Relaxed point defects in KRbTe2Ta2O12 (C2221)

Each is one defect in a periodic cell, named by the atoms that it adds and removes. Nearby atoms may have rearranged, and its site needn't be the most stable one. Unless it was free, the lattice is the bulk crystal's, which may come from another functional.

One O vacancy (K4O47Rb4Ta8Te8), relaxed in HSE06:
71
Lattice="0 -10.2613 0 -10.2645 -10.2613 0 0 -10.2613 -10.2681" pbc="T T T"
O -5.678 -25.659 -10.264
O -2.427 -18.37 -10.098
O -0.387 -20.377 -9.992
O -10.192 -22.963 -9.63
O -5.109 -17.844 -9.635
Ta -9.016 -24.386 -8.996
Ta -3.789 -19.164 -8.952
Te -6.442 -16.683 -8.987
Te -1.197 -11.463 -8.95
O -7.663 -25.675 -8.318
O -2.489 -20.49 -8.269
Rb -0.051 -17.986 -7.858
O -7.132 -17.941 -7.761
O -0.057 -14.789 -7.757
O -1.941 -12.754 -7.786
O -5.143 -19.874 -7.731
O -5.214 -15.918 -7.665
O -8.312 -23.113 -7.619
O -3.228 -17.873 -7.583
Rb -5.224 -12.892 -7.536
O -0.021 -10.83 -7.538
O -7.745 -20.594 -7.07
O -2.752 -15.325 -7.057
Ta -6.433 -19.27 -6.458
Te -8.961 -21.869 -6.363
Te -3.942 -16.628 -6.369
Ta -1.305 -14.141 -6.446
O -10.261 -23.088 -5.721
O -5.263 -17.824 -5.735
K -2.284 -10.442 -5.486
O -7.811 -18.62 -5.151
K -7.707 -15.654 -5.226
O -0.693 -15.435 -5.199
O -7.7 -22.497 -5.097
O -9.694 -20.615 -5.084
O -5.733 -20.504 -5.131
O -2.73 -17.309 -5.098
O -4.641 -15.345 -5.077
O -2.609 -13.379 -5.112
O -5.106 -12.875 -4.478
O -0.075 -7.828 -4.523
Ta -1.307 -6.468 -3.861
Te -9 -19.285 -3.843
Te -3.81 -14.068 -3.832
Ta -6.357 -11.491 -3.832
O -7.682 -20.498 -3.151
O -2.598 -15.323 -3.162
O -8.297 -17.986 -2.654
Rb -5.229 -17.955 -2.663
O -10.226 -20.014 -2.602
O -10.247 -16.016 -2.633
Rb -10.197 -12.945 -2.616
O -3.129 -12.804 -2.555
O -4.987 -10.868 -2.561
O -5.042 -14.793 -2.468
O -6.985 -12.818 -2.462
O -2.039 -7.622 -2.48
O -7.61 -15.406 -2.028
Ta -9.017 -16.693 -1.331
Te -6.435 -14.158 -1.279
Ta -3.952 -11.67 -1.171
Te -1.374 -9.002 -1.238
O -10.258 -18.051 -0.721
O -5.123 -12.913 -0.471
K -2.726 -5.406 -0.263
O -9.628 -15.382 -0.051
O -2.345 -11.994 -0.123
K -7.966 -10.136 -0.147
O -4.302 -10.128 -0.113
O -7.645 -17.34 -0.018
O -7.638 -13.466 -0.019
